Relaxed structures from a DFT study of a Si dangling bond (backed by three Si, a centre of the Pb family) near the interface of Si4O5N2 on Si(001)

They can include metastable forms and reference structures, such as a clean host or a free molecule. Learned potentials proposed many of the starting structures, and made any amorphous part.

A reaction's end (H7N22O54Si154, charge +1), relaxed in r2SCAN:
237
Lattice="11.5491 0 0 0 11.5491 0 -0.5436 -0.5228 28.8671" pbc="T T T"
O 10.913 7.294 0.166
O 0.397 11.348 0.297
O 3.306 11.323 0.322
Si 10.303 11.416 0.495
Si 9.296 3.843 0.568
O 5.153 6.022 0.59
Si 4.948 11.251 0.623
Si 2.196 3.555 0.651
Si 4.573 7.532 0.651
Si 5.197 3.281 0.823
Si 9.468 7.446 1.005
Si 2.273 7.584 1.008
Si 1.847 11.348 1.116
Si 9.56 1.786 1.806
O 5.551 8.068 1.841
Si 5.473 5.234 2.034
Si 1.792 5.522 2.016
Si 9.552 9.578 1.956
Si 5.487 1.455 2.133
Si 1.838 1.824 2.228
Si 9.377 5.513 2.228
Si 5.535 9.661 2.283
Si 1.819 9.418 2.371
Si 7.585 1.717 3.258
Si 11.353 1.856 3.403
Si 7.389 5.601 3.415
Si 11.404 5.554 3.421
Si 7.617 9.649 3.385
Si 3.648 5.557 3.5
Si 11.339 9.451 3.506
Si 3.697 1.721 3.626
Si 3.688 9.563 3.734
Si 7.497 3.645 4.729
Si 7.498 7.607 4.699
Si 7.583 -0.07 4.813
Si 11.357 7.494 4.802
Si 11.364 11.445 4.772
Si 3.699 3.683 4.909
Si 11.379 3.699 4.852
Si 3.698 7.51 4.867
Si 3.64 11.444 5.046
Si 9.41 7.526 6.126
Si 9.482 -0.11 6.183
Si 1.745 3.679 6.229
Si 5.644 3.668 6.209
Si 9.416 3.696 6.155
Si 1.734 7.53 6.178
Si 5.64 7.553 6.177
Si 1.665 11.432 6.246
Si 5.658 11.422 6.215
Si 5.65 5.623 7.544
Si 9.422 5.625 7.531
Si 1.706 9.472 7.525
Si 5.618 9.478 7.545
Si 9.454 9.473 7.495
Si 1.723 1.778 7.606
Si 5.627 1.763 7.586
Si 9.457 1.788 7.562
Si 1.745 5.625 7.57
Si 3.68 1.749 8.912
Si 7.54 1.754 8.933
Si 3.699 5.631 8.905
Si 7.537 5.628 8.938
Si 11.355 5.628 8.919
Si 3.644 9.492 8.86
Si 7.55 9.486 8.889
Si 11.359 9.479 8.899
Si 11.365 1.775 8.953
Si 3.688 3.674 10.248
Si 3.657 7.594 10.243
Si -0.176 -0.165 10.307
Si 3.656 -0.172 10.273
Si 7.535 -0.17 10.301
Si -0.176 3.693 10.288
Si 7.53 3.679 10.263
Si -0.172 7.58 10.27
Si 7.544 7.585 10.261
Si 5.574 -0.185 11.633
Si 9.439 3.645 11.616
Si 1.775 3.652 11.624
Si 5.605 3.682 11.61
Si 9.464 7.609 11.626
Si 5.592 7.677 11.577
Si 1.762 -0.181 11.681
Si 9.455 -0.154 11.68
Si 1.749 7.552 11.654
Si 9.481 5.616 12.841
Si 5.57 5.713 12.799
Si 5.605 1.733 12.971
Si 1.743 1.752 13.049
Si 1.757 5.57 12.96
Si 9.446 1.765 13.058
Si 1.799 9.454 13.078
Si 5.614 9.516 13.108
Si 9.441 9.497 13.073
Si 7.515 5.793 14.042
Si -0.214 5.444 14.256
Si 3.733 5.693 14.256
Si -0.18 1.688 14.449
Si 3.71 1.71 14.371
Si 7.482 1.72 14.39
Si -0.159 9.432 14.394
Si 3.705 9.44 14.528
Si 7.55 9.634 14.516
Si 7.275 3.87 15.265
Si -0.169 7.379 15.524
Si 3.884 3.744 15.552
Si 7.51 7.561 15.598
Si -0.186 -0.244 15.83
Si 3.736 -0.133 15.838
Si 11.164 3.6 15.821
Si 3.724 7.444 15.879
Si 7.619 -0.015 16.072
H 2.404 3.896 16.172
Si 8.99 3.869 16.757
Si 9.456 7.091 16.793
Si 5.648 4.48 16.866
Si 1.635 6.95 16.933
Si 1.746 0.186 17.039
H 1.743 1.686 17.033
Si 5.771 6.826 16.978
Si 5.58 -0.05 17.331
Si 1.345 4.497 17.264
N 9.266 5.427 17.422
Si 9.673 -0.043 17.492
O 8.274 2.749 17.781
O 1.35 7.91 18.228
O 5.358 10.105 18.23
N 5.635 1.343 18.441
O 6.043 3.952 18.389
N 9.761 7.631 18.429
O 10.232 1.123 18.539
O 6.277 6.986 18.529
O 9.464 10.23 18.474
Si 6.89 2.58 18.634
O 1.937 3.73 18.569
Si 9.684 6.003 18.961
Si 1.837 -0.05 19.381
O 11.136 5.435 19.445
Si 9.377 8.935 19.442
N 3.552 -0.106 19.629
O 3.405 8.666 19.575
Si 4.421 9.937 19.575
Si 1.794 8.393 19.706
Si 4.529 1.318 19.811
Si 7.13 7.059 19.916
N 1.03 1.491 19.963
N 7.791 8.661 20.035
Si 10.848 1.324 20.05
O 7.406 2.304 20.127
Si 1.904 3.032 20.065
N 8.475 5.913 20.136
N 1.175 10.002 20.075
N 3.474 2.53 20.575
O 1.343 7.099 20.664
O 7.547 -0.306 20.821
Si 0.43 5.704 20.83
O 10.369 9.024 20.775
O 5.403 9.7 20.834
O 10.583 -0.006 20.917
O 10.131 2.508 20.899
O 1.308 4.296 20.987
H 6.127 6.822 20.952
Si 7.008 9.741 21.095
Si -0.116 10.201 21.204
Si 7.042 1.178 21.262
N 5.359 1.165 21.358
Si 9 5.643 21.751
N 10.736 5.872 22.029
H 2.885 0.538 22.094
Si 3.872 1.62 22.095
O 8.61 4.154 22.238
Si 9.247 2.673 22.28
O 7.994 1.648 22.477
O 8.087 6.707 22.554
O 7.315 9.277 22.625
O 0.529 10.387 22.684
Si 7.223 7.819 23.337
O 5.637 7.431 23.371
O 10.186 2.45 23.562
O 3.945 2.057 23.659
Si 10.956 6.167 23.726
H 1.188 4.668 23.772
O 10.804 7.751 24.069
Si 1.008 10.9 24.18
H 7.073 4.373 24.343
N 0.856 5.461 24.306
O 3.225 8.099 24.336
O 2.519 -0.063 24.37
O 9.634 5.54 24.45
O 0.061 0.569 24.643
Si 4.702 7.516 24.693
Si 3.581 1.042 24.929
N 7.834 7.749 24.932
Si 10.486 1.678 24.95
N 0.876 9.491 25.132
N 7.104 4.954 25.17
Si 8.379 6.084 25.327
Si 10.903 8.761 25.346
O 4.918 0.276 25.422
O 4.594 6.03 25.375
O 9.787 9.924 25.423
Si 2.195 8.507 25.545
O 9.203 0.93 25.596
N 5.376 8.622 25.825
O 10.992 2.803 25.979
Si 1.346 5.551 25.966
Si 7.057 8.834 26.046
N 7.271 10.555 26.025
O 3.024 1.951 26.143
Si 5.727 5.147 26.168
O 1.803 7.081 26.208
Si 8.898 11.022 26.238
O 2.474 4.471 26.392
Si 5.934 -0.077 26.657
O 10.874 7.919 26.72
O 2.956 9.383 26.658
N 5.094 3.673 26.793
N 8.868 6.153 26.949
Si 3.4 3.291 27.017
N 0.005 5.261 27.013
Si 4.451 9.105 27.176
O 6.494 1.302 27.302
Si -0.395 3.623 27.355
O 6.289 6.038 27.416
Si 10.457 6.515 27.429
O 7.453 8.383 27.561
O 9.23 11.017 27.829
Si 6.08 2.756 27.926
N 5.1 10.543 27.882
Si 7.622 6.795 27.953
O 0.725 2.83 28.196
O 4.375 7.892 28.224
O 9.894 3.603 28.333
O 7.433 3.453 28.473
H 1.209 7.307 28.521
N 3.191 2.989 28.731

A reaction's end (H7N22O54Si154, charge +1), relaxed in r2SCAN:
237
Lattice="11.5491 0 0 0 11.5491 0 -0.5436 -0.5228 28.8671" pbc="T T T"
O 10.921 7.293 0.168
O 3.31 11.329 0.32
O 0.401 11.356 0.294
Si 10.307 11.42 0.491
Si 9.301 3.843 0.566
O 5.153 6.025 0.59
Si 4.951 11.253 0.619
Si 2.199 3.556 0.652
Si 4.575 7.535 0.65
Si 5.2 3.281 0.825
Si 9.475 7.448 1.004
Si 2.274 7.588 1.006
Si 1.851 11.354 1.112
Si 9.564 1.789 1.805
O 5.552 8.07 1.842
Si 5.475 5.235 2.032
Si 1.794 5.527 2.014
Si 9.556 9.583 1.951
Si 5.49 1.455 2.133
Si 1.84 1.827 2.229
Si 9.381 5.515 2.226
Si 5.537 9.665 2.279
Si 1.82 9.424 2.367
Si 7.588 1.722 3.256
Si 11.355 1.861 3.404
Si 7.391 5.607 3.411
Si 11.406 5.561 3.421
Si 7.621 9.656 3.378
Si 3.65 5.563 3.497
Si 11.341 9.459 3.503
Si 3.7 1.726 3.624
Si 3.688 9.572 3.727
Si 7.498 3.651 4.725
Si 7.501 7.616 4.691
Si 7.585 -0.065 4.809
Si 11.357 7.503 4.801
Si 11.364 11.451 4.774
Si 3.701 3.689 4.905
Si 11.381 3.705 4.851
Si 3.699 7.519 4.859
Si 3.641 11.45 5.043
Si 9.408 7.539 6.123
Si 1.667 -0.11 6.245
Si 9.479 -0.103 6.183
Si 1.748 3.687 6.227
Si 5.646 3.674 6.205
Si 9.416 3.705 6.152
Si 1.738 7.541 6.173
Si 5.641 7.567 6.166
Si 5.659 11.429 6.208
Si 5.649 5.638 7.527
Si 9.419 5.637 7.526
Si 1.711 9.48 7.525
Si 5.619 9.488 7.541
Si 9.445 9.483 7.5
Si 1.727 1.786 7.602
Si 5.626 1.767 7.581
Si 9.454 1.798 7.559
Si 1.748 5.637 7.562
Si 3.682 1.756 8.91
Si 7.536 1.764 8.931
Si 11.366 1.788 8.944
Si 3.705 5.646 8.894
Si 7.528 5.649 8.925
Si 11.357 5.645 8.907
Si 3.651 9.502 8.86
Si 7.54 9.498 8.9
Si 11.359 9.489 8.891
Si 3.7 3.691 10.234
Si 7.502 3.7 10.241
Si 3.668 7.602 10.241
Si -0.172 -0.154 10.294
Si 3.666 -0.164 10.277
Si 7.525 -0.153 10.313
Si -0.171 3.71 10.271
Si -0.172 7.595 10.264
Si 7.528 7.592 10.269
Si 1.786 3.692 11.599
Si 5.599 3.7 11.623
Si 9.421 3.694 11.563
Si 1.755 7.564 11.639
Si 9.461 7.621 11.614
Si 5.585 7.67 11.605
Si 1.761 -0.177 11.671
Si 5.569 -0.154 11.661
Si 9.466 -0.149 11.671
Si 9.466 5.631 12.833
Si 5.537 5.707 12.847
Si 1.813 1.775 13.007
Si 5.573 1.769 13.008
Si 9.393 1.809 12.986
Si 1.766 5.597 12.958
Si 1.826 9.46 13.073
Si 5.618 9.531 13.112
Si 9.434 9.502 13.072
Si 7.512 5.79 14.048
Si -0.173 2.019 14.239
Si -0.218 5.426 14.223
Si 3.698 5.687 14.314
Si 7.484 1.745 14.388
Si 3.695 1.83 14.446
Si -0.147 9.314 14.355
Si 3.721 9.465 14.537
Si 7.554 9.629 14.524
H 11.055 0.623 15.046
Si 7.322 3.875 15.291
Si -0.13 7.309 15.548
Si 7.525 7.556 15.605
Si 3.748 -0.087 15.819
Si 3.623 3.822 15.752
Si -0.267 3.658 15.886
Si 3.739 7.481 15.888
Si -0.164 10.95 16.027
Si 7.625 -0.005 16.057
Si 9.042 3.865 16.767
Si 5.628 4.451 16.82
Si 9.472 7.087 16.802
H 1.492 1.621 16.928
Si 1.695 6.884 16.947
Si 1.766 0.153 17.049
Si 5.781 6.804 16.971
Si 1.733 4.383 17.087
Si 5.583 -0.036 17.335
N 9.278 5.429 17.429
Si 9.624 -0.087 17.553
O 8.302 2.752 17.791
O 1.348 7.865 18.226
O 5.363 10.113 18.224
N 5.646 1.346 18.446
O 6.048 3.953 18.363
N 9.759 7.636 18.439
O 10.249 1.089 18.538
O 1.986 3.669 18.546
O 6.28 6.97 18.526
Si 6.901 2.594 18.63
O 9.348 10.23 18.555
Si 9.693 6.001 18.97
Si 1.844 -0.054 19.398
O 11.133 5.439 19.459
Si 9.347 8.906 19.485
N 3.558 -0.109 19.628
O 3.402 8.666 19.552
Si 4.422 9.931 19.567
Si 1.794 8.374 19.694
Si 4.539 1.316 19.817
Si 7.112 7.018 19.925
N 1.04 1.479 19.966
Si 1.923 3.03 20.045
Si 10.862 1.313 20.055
O 7.411 2.295 20.123
N 8.477 5.896 20.138
N 7.77 8.616 20.08
N 1.169 9.99 20.062
N 3.482 2.518 20.586
O 1.349 7.098 20.674
O 7.541 -0.327 20.826
Si 0.438 5.697 20.826
O 10.363 9.013 20.797
O 5.39 9.687 20.834
O 10.59 -0.015 20.923
O 10.138 2.499 20.892
O 1.323 4.291 20.968
H 6.105 6.752 20.952
Si 6.992 9.724 21.112
Si -0.113 10.188 21.206
Si 7.05 1.165 21.258
N 5.368 1.154 21.363
Si 9.009 5.633 21.751
N 10.746 5.861 22.035
H 2.901 0.519 22.1
Si 3.879 1.61 22.098
O 8.618 4.143 22.24
Si 9.256 2.664 22.275
O 8.008 1.633 22.47
O 8.093 6.698 22.556
O 7.296 9.272 22.646
O 0.545 10.377 22.681
Si 7.225 7.806 23.342
O 5.64 7.409 23.376
O 10.197 2.442 23.556
O 3.947 2.051 23.662
Si 10.961 6.159 23.728
H 1.219 4.685 23.764
O 10.805 7.745 24.071
Si 1.015 10.891 24.179
N 0.863 5.458 24.312
O 3.229 8.09 24.339
O 2.525 -0.071 24.376
H 7.075 4.367 24.351
O 9.642 5.533 24.458
O 0.066 0.559 24.639
Si 4.706 7.507 24.697
Si 3.586 1.038 24.931
Si 10.494 1.672 24.946
N 7.839 7.74 24.936
N 0.881 9.483 25.132
N 7.109 4.947 25.177
Si 8.385 6.077 25.332
Si 10.907 8.755 25.346
O 4.925 0.274 25.422
O 4.597 6.025 25.385
O 9.792 9.918 25.424
Si 2.2 8.501 25.547
O 9.209 0.926 25.59
N 5.381 8.619 25.824
O 11.001 2.794 25.977
Si 1.353 5.548 25.969
Si 7.062 8.83 26.045
N 7.277 10.552 26.024
O 3.031 1.945 26.148
Si 5.732 5.143 26.175
O 1.811 7.076 26.217
Si 8.904 11.02 26.235
O 2.478 4.466 26.395
Si 5.941 -0.079 26.656
O 10.878 7.914 26.721
O 2.961 9.381 26.657
N 5.099 3.669 26.796
Si 3.405 3.286 27.019
N 0.009 5.257 27.014
N 8.873 6.148 26.955
Si 4.457 9.105 27.173
O 6.501 1.299 27.304
Si -0.391 3.618 27.352
O 6.295 6.034 27.423
Si 10.463 6.511 27.431
O 7.457 8.381 27.562
O 9.233 11.02 27.827
Si 6.084 2.752 27.928
N 5.104 10.542 27.88
Si 7.628 6.794 27.955
O 0.728 2.828 28.198
O 4.38 7.894 28.224
O 9.895 3.596 28.326
O 7.434 3.453 28.477
H 1.21 7.311 28.519
N 3.194 2.988 28.734

A reaction's end (H7N22O54Si154, charge +1), relaxed in r2SCAN:
237
Lattice="11.5491 0 0 0 11.5491 0 -0.5436 -0.5228 28.8671" pbc="T T T"
O 10.913 7.295 0.166
O 3.306 11.324 0.322
O 0.398 11.35 0.297
Si 10.304 11.419 0.494
Si 9.298 3.844 0.569
O 5.152 6.023 0.59
Si 4.948 11.252 0.623
Si 2.196 3.556 0.652
Si 4.573 7.534 0.651
Si 5.198 3.282 0.825
Si 9.468 7.448 1.005
Si 2.272 7.587 1.009
Si 1.847 11.35 1.117
Si 9.56 1.789 1.807
O 5.552 8.07 1.84
Si 5.472 5.235 2.034
Si 1.791 5.525 2.017
Si 9.551 9.581 1.955
Si 5.486 1.456 2.133
Si 1.837 1.826 2.23
Si 9.376 5.516 2.228
Si 5.533 9.662 2.284
Si 1.817 9.421 2.374
Si 7.584 1.72 3.259
Si 11.351 1.859 3.407
Si 7.387 5.605 3.415
Si 11.402 5.559 3.424
Si 7.616 9.653 3.385
Si 3.647 5.56 3.5
Si 11.336 9.455 3.508
Si 3.696 1.724 3.627
Si 3.687 9.566 3.735
Si 7.494 3.649 4.729
Si 7.495 7.611 4.7
Si 7.581 -0.066 4.814
Si 11.351 7.499 4.808
Si 11.36 11.448 4.777
Si 3.696 3.687 4.91
Si 11.375 3.704 4.855
Si 3.696 7.512 4.869
Si 3.639 11.448 5.048
Si 9.402 7.533 6.132
Si 1.664 -0.113 6.248
Si 9.474 -0.105 6.188
Si 1.743 3.684 6.231
Si 5.641 3.673 6.21
Si 9.41 3.702 6.158
Si 1.732 7.535 6.181
Si 5.638 7.557 6.18
Si 5.656 11.427 6.216
Si 5.646 5.627 7.547
Si 9.412 5.631 7.537
Si 1.705 9.476 7.529
Si 5.615 9.483 7.546
Si 9.439 9.48 7.504
Si 1.72 1.782 7.606
Si 5.623 1.768 7.587
Si 9.45 1.795 7.565
Si 1.741 5.629 7.572
Si 3.677 1.756 8.913
Si 7.532 1.762 8.939
Si 3.695 5.636 8.908
Si 7.527 5.631 8.949
Si 11.349 5.634 8.918
Si 3.645 9.498 8.863
Si 7.534 9.492 8.906
Si 11.352 9.487 8.896
Si 11.361 1.783 8.951
Si 3.659 7.6 10.245
Si -0.181 -0.158 10.302
Si 3.657 -0.165 10.274
Si 7.518 -0.155 10.316
Si -0.181 3.7 10.287
Si 3.683 3.68 10.252
Si 7.516 3.681 10.277
Si -0.179 7.59 10.265
Si 7.526 7.586 10.277
Si 9.435 3.648 11.616
Si 1.768 3.67 11.622
Si 5.589 3.691 11.631
Si 1.745 7.563 11.642
Si 9.459 7.605 11.623
Si 5.577 7.666 11.607
Si 1.759 -0.168 11.672
Si 5.557 -0.155 11.659
Si 9.453 -0.154 11.676
Si 9.475 5.615 12.843
Si 5.538 5.703 12.847
Si 1.739 1.762 13.038
Si 5.557 1.761 13.02
Si 1.758 5.595 12.954
Si 9.428 1.76 13.053
Si 1.802 9.468 13.065
Si 5.612 9.532 13.11
Si 9.435 9.495 13.066
Si 7.513 5.781 14.046
Si -0.209 5.445 14.238
Si 3.692 5.695 14.303
Si -0.184 1.725 14.425
Si 7.471 1.732 14.388
Si 3.651 1.847 14.429
Si -0.155 9.399 14.374
Si 3.701 9.461 14.523
Si 7.551 9.624 14.516
Si 7.322 3.866 15.29
Si -0.135 7.36 15.533
Si 7.524 7.553 15.596
Si 3.611 3.837 15.749
Si -0.239 -0.25 15.783
Si 3.751 -0.076 15.805
Si -0.274 3.629 15.84
Si 3.736 7.483 15.884
Si 7.611 -0.014 16.054
H 1.312 1.67 16.73
Si 9.055 3.863 16.757
Si 5.625 4.452 16.811
Si 9.477 7.087 16.783
Si 1.679 6.911 16.937
Si 1.734 -0.093 17.021
Si 5.781 6.805 16.961
Si 1.702 4.406 17.07
Si 5.585 -0.04 17.329
H 1.741 1.664 17.412
N 9.283 5.43 17.416
Si 9.655 -0.043 17.489
O 8.303 2.758 17.788
O 1.36 7.893 18.227
O 5.357 10.107 18.212
N 5.649 1.343 18.441
O 6.038 3.952 18.357
N 9.772 7.634 18.421
O 10.257 1.116 18.521
O 1.985 3.629 18.513
O 6.279 6.976 18.519
O 9.468 10.234 18.475
Si 6.903 2.601 18.62
Si 9.697 6.005 18.954
Si 1.851 -0.067 19.434
Si 9.379 8.929 19.434
O 11.135 5.44 19.453
N 3.562 -0.109 19.61
O 3.413 8.665 19.569
Si 4.435 9.928 19.562
Si 1.806 8.37 19.703
Si 4.548 1.318 19.81
N 1.049 1.47 19.931
Si 7.133 7.052 19.901
Si 10.859 1.316 20.036
Si 1.934 3.033 20.033
N 7.793 8.658 20.023
O 7.406 2.312 20.119
N 8.483 5.916 20.128
N 1.185 9.987 20.084
N 3.486 2.516 20.579
O 1.358 7.091 20.672
O 7.559 -0.308 20.807
Si 0.437 5.696 20.82
O 10.369 9.019 20.771
O 5.412 9.704 20.823
O 10.598 -0.011 20.906
O 10.155 2.501 20.89
O 1.33 4.29 20.947
H 6.135 6.822 20.945
Si 7.019 9.738 21.085
Si 7.056 1.177 21.249
Si -0.118 10.189 21.208
N 5.372 1.152 21.356
Si 9.011 5.643 21.74
N 10.75 5.863 22.03
H 2.904 0.519 22.09
Si 3.886 1.608 22.094
O 8.625 4.149 22.222
Si 9.263 2.671 22.269
O 8.013 1.642 22.462
O 8.096 6.7 22.552
O 7.322 9.272 22.615
O 0.529 10.384 22.684
Si 7.23 7.815 23.331
O 5.642 7.432 23.368
O 10.198 2.448 23.555
O 3.95 2.048 23.656
Si 10.962 6.162 23.726
H 1.197 4.666 23.777
O 10.809 7.748 24.068
Si 1.01 10.897 24.183
H 7.075 4.374 24.341
N 0.862 5.458 24.31
O 3.229 8.097 24.334
O 2.521 -0.065 24.368
O 9.64 5.536 24.45
O 0.065 0.567 24.642
Si 4.707 7.514 24.691
Si 3.584 1.038 24.93
Si 10.49 1.678 24.948
N 7.839 7.748 24.927
N 0.88 9.488 25.131
N 7.107 4.952 25.169
Si 8.383 6.082 25.325
Si 10.905 8.758 25.345
O 4.92 0.272 25.423
O 4.599 6.028 25.371
O 9.792 9.922 25.422
Si 2.2 8.505 25.544
O 9.206 0.929 25.588
N 5.38 8.621 25.824
O 10.993 2.803 25.978
Si 1.35 5.551 25.969
Si 7.061 8.833 26.042
N 7.275 10.555 26.023
O 3.027 1.951 26.141
Si 5.73 5.146 26.167
O 1.808 7.08 26.21
Si 8.902 11.022 26.236
O 2.477 4.47 26.393
Si 5.937 -0.079 26.659
O 10.876 7.917 26.719
O 2.962 9.384 26.654
N 5.097 3.672 26.793
N 8.871 6.152 26.948
Si 3.403 3.29 27.018
N 0.008 5.261 27.014
Si 4.456 9.104 27.175
O 6.496 1.301 27.302
Si -0.394 3.622 27.355
O 6.292 6.037 27.414
Si 10.459 6.514 27.43
O 7.458 8.382 27.558
O 9.233 11.021 27.827
Si 6.082 2.756 27.927
N 5.103 10.541 27.883
Si 7.625 6.794 27.951
O 0.727 2.829 28.195
O 4.375 7.89 28.221
O 9.896 3.603 28.333
O 7.435 3.453 28.473
H 1.209 7.312 28.522
N 3.192 2.988 28.732

A reaction's end (H7N22O54Si154, charge +1), relaxed in r2SCAN:
237
Lattice="11.5491 0 0 0 11.5491 0 -0.5436 -0.5228 28.8671" pbc="T T T"
O 10.911 7.292 0.168
O 0.396 11.348 0.298
O 3.305 11.322 0.325
Si 10.302 11.418 0.494
Si 9.296 3.843 0.569
O 5.152 6.02 0.592
Si 4.946 11.247 0.629
Si 2.194 3.555 0.654
Si 4.571 7.53 0.653
Si 5.197 3.28 0.828
Si 9.466 7.445 1.006
Si 2.27 7.583 1.01
Si 1.845 11.348 1.117
Si 9.558 1.787 1.807
O 5.547 8.065 1.846
Si 5.47 5.232 2.037
Si 1.787 5.522 2.018
Si 9.547 9.579 1.954
Si 5.483 1.452 2.135
Si 1.833 1.824 2.229
Si 9.373 5.513 2.229
Si 5.529 9.657 2.288
Si 1.813 9.418 2.372
Si 7.581 1.717 3.258
Si 11.348 1.856 3.406
Si 7.385 5.601 3.416
Si 11.399 5.555 3.424
Si 7.613 9.649 3.384
Si 3.643 5.555 3.499
Si 11.333 9.452 3.506
Si 3.692 1.721 3.625
Si 3.681 9.562 3.736
Si 7.491 3.644 4.729
Si 7.492 7.607 4.697
Si 7.577 -0.07 4.811
Si 11.348 7.495 4.804
Si 11.356 11.445 4.774
Si 3.692 3.682 4.909
Si 11.372 3.699 4.854
Si 3.689 7.507 4.866
Si 3.632 11.445 5.045
Si 9.399 7.529 6.128
Si 9.47 -0.11 6.184
Si 1.739 3.679 6.23
Si 5.637 3.667 6.208
Si 9.408 3.697 6.156
Si 1.727 7.53 6.177
Si 5.632 7.55 6.172
Si 1.658 11.433 6.245
Si 5.65 11.422 6.209
Si 5.64 5.622 7.54
Si 9.409 5.627 7.531
Si 1.699 9.472 7.523
Si 5.606 9.477 7.534
Si 9.435 9.475 7.499
Si 1.716 1.777 7.605
Si 5.619 1.76 7.583
Si 9.446 1.789 7.562
Si 1.736 5.625 7.568
Si 3.674 1.747 8.91
Si 7.528 1.756 8.934
Si 11.357 1.776 8.948
Si 3.691 5.631 8.903
Si 7.523 5.629 8.938
Si 11.344 5.631 8.914
Si 3.64 9.492 8.854
Si 7.524 9.487 8.89
Si 11.348 9.482 8.891
Si 3.681 3.674 10.245
Si 3.653 7.596 10.238
Si -0.183 -0.165 10.3
Si 3.655 -0.176 10.269
Si 7.51 -0.167 10.304
Si -0.185 3.695 10.28
Si 7.508 3.681 10.263
Si -0.183 7.586 10.26
Si 7.516 7.586 10.263
Si 9.425 3.644 11.599
Si 1.764 3.655 11.614
Si 5.587 3.69 11.623
Si 1.741 7.561 11.639
Si 9.447 7.62 11.606
Si 5.571 7.671 11.597
Si 1.76 -0.185 11.669
Si 5.557 -0.162 11.653
Si 9.442 -0.175 11.663
Si 9.448 5.625 12.807
Si 5.526 5.708 12.834
Si 1.761 5.583 12.937
Si 1.747 1.748 13.027
Si 9.398 1.748 13.021
Si 5.552 1.76 13.005
Si 1.802 9.456 13.074
Si 5.617 9.529 13.108
Si 9.444 9.488 13.079
Si 7.502 5.796 14.034
Si -0.228 5.464 14.189
Si 3.687 5.699 14.304
Si -0.203 1.597 14.367
Si 7.46 1.719 14.387
Si 3.659 1.788 14.424
Si -0.148 9.394 14.401
Si 3.711 9.481 14.519
Si 7.554 9.633 14.521
Si 7.26 3.872 15.253
Si -0.125 7.333 15.542
Si 10.991 3.543 15.574
Si 7.539 7.555 15.595
Si 3.654 3.803 15.705
Si -0.19 -0.274 15.828
Si 3.724 -0.095 15.834
Si 3.762 7.506 15.871
Si 7.612 -0.01 16.074
H 0.555 3.872 16.72
Si 8.952 3.873 16.751
Si 5.616 4.471 16.815
Si 9.488 7.073 16.792
Si 1.72 6.969 16.949
Si 1.735 0.202 17.038
H 1.694 1.701 17.023
Si 5.794 6.818 16.962
Si 2.015 4.524 17.216
Si 5.569 -0.036 17.33
N 9.303 5.406 17.421
Si 9.675 -0.038 17.492
O 8.266 2.746 17.777
O 1.354 7.922 18.23
O 5.351 10.109 18.214
O 6.027 3.956 18.351
N 9.779 7.619 18.426
O 10.251 1.129 18.53
N 5.633 1.344 18.453
O 6.295 6.974 18.516
O 9.48 10.227 18.464
Si 6.875 2.594 18.629
O 2.145 3.75 18.63
Si 9.71 5.99 18.964
Si 1.849 -0.038 19.38
Si 9.393 8.931 19.433
O 11.15 5.431 19.461
N 3.561 -0.105 19.634
O 3.413 8.667 19.576
Si 4.429 9.937 19.569
Si 1.802 8.401 19.711
Si 4.546 1.308 19.839
Si 7.144 7.054 19.904
Si 10.873 1.345 20.039
N 1.056 1.52 19.952
N 7.807 8.656 20.022
O 7.398 2.32 20.123
Si 1.961 3.043 20.104
N 8.488 5.908 20.131
N 1.188 10.013 20.076
N 3.505 2.509 20.64
O 1.352 7.108 20.668
O 7.576 -0.309 20.798
Si 0.443 5.707 20.835
O 10.378 9.037 20.769
O 5.423 9.7 20.817
O 10.611 0.015 20.908
O 10.149 2.524 20.888
H 6.142 6.823 20.942
O 1.331 4.304 21.002
Si 7.027 9.74 21.08
Si -0.106 10.212 21.201
Si 7.068 1.172 21.251
N 5.389 1.13 21.376
Si 9.011 5.644 21.748
N 10.747 5.875 22.035
H 2.942 0.482 22.124
Si 3.909 1.582 22.128
O 8.622 4.154 22.237
Si 9.268 2.678 22.272
O 8.026 1.639 22.461
O 8.092 6.703 22.552
O 7.328 9.275 22.612
O 0.532 10.39 22.687
Si 7.23 7.821 23.331
O 5.641 7.439 23.37
O 10.204 2.453 23.556
O 3.964 2.04 23.684
Si 10.96 6.167 23.731
H 1.215 4.69 23.765
O 10.802 7.752 24.074
Si 1.008 10.898 24.186
H 7.073 4.376 24.342
N 0.86 5.463 24.313
O 3.228 8.098 24.34
O 2.517 -0.067 24.388
O 9.64 5.538 24.454
O 0.061 0.566 24.648
Si 4.707 7.517 24.693
Si 10.489 1.679 24.948
N 7.838 7.75 24.929
Si 3.583 1.032 24.951
N 0.878 9.487 25.135
N 7.107 4.952 25.171
Si 8.381 6.084 25.326
O 4.916 0.261 25.442
O 4.599 6.029 25.371
Si 10.904 8.761 25.35
O 9.79 9.925 25.427
Si 2.199 8.507 25.549
O 9.202 0.932 25.587
N 5.38 8.62 25.829
O 10.991 2.801 25.982
Si 1.35 5.552 25.971
Si 7.061 8.834 26.045
N 7.275 10.555 26.029
O 3.026 1.946 26.16
Si 5.729 5.146 26.168
O 1.809 7.081 26.217
Si 8.901 11.026 26.237
O 2.477 4.47 26.396
Si 5.939 -0.082 26.67
O 10.875 7.919 26.724
O 2.961 9.384 26.661
N 5.096 3.673 26.797
N 8.869 6.152 26.949
Si 3.402 3.291 27.024
N 0.007 5.261 27.016
Si 4.455 9.102 27.18
O 6.495 1.3 27.311
Si -0.395 3.623 27.357
O 6.291 6.038 27.416
Si 10.457 6.514 27.431
O 7.458 8.382 27.561
O 9.232 11.028 27.829
Si 6.08 2.756 27.93
N 5.106 10.535 27.893
Si 7.624 6.793 27.952
O 0.726 2.83 28.197
O 4.374 7.887 28.226
O 9.895 3.604 28.336
O 7.433 3.455 28.475
H 1.207 7.308 28.523
N 3.191 2.992 28.739
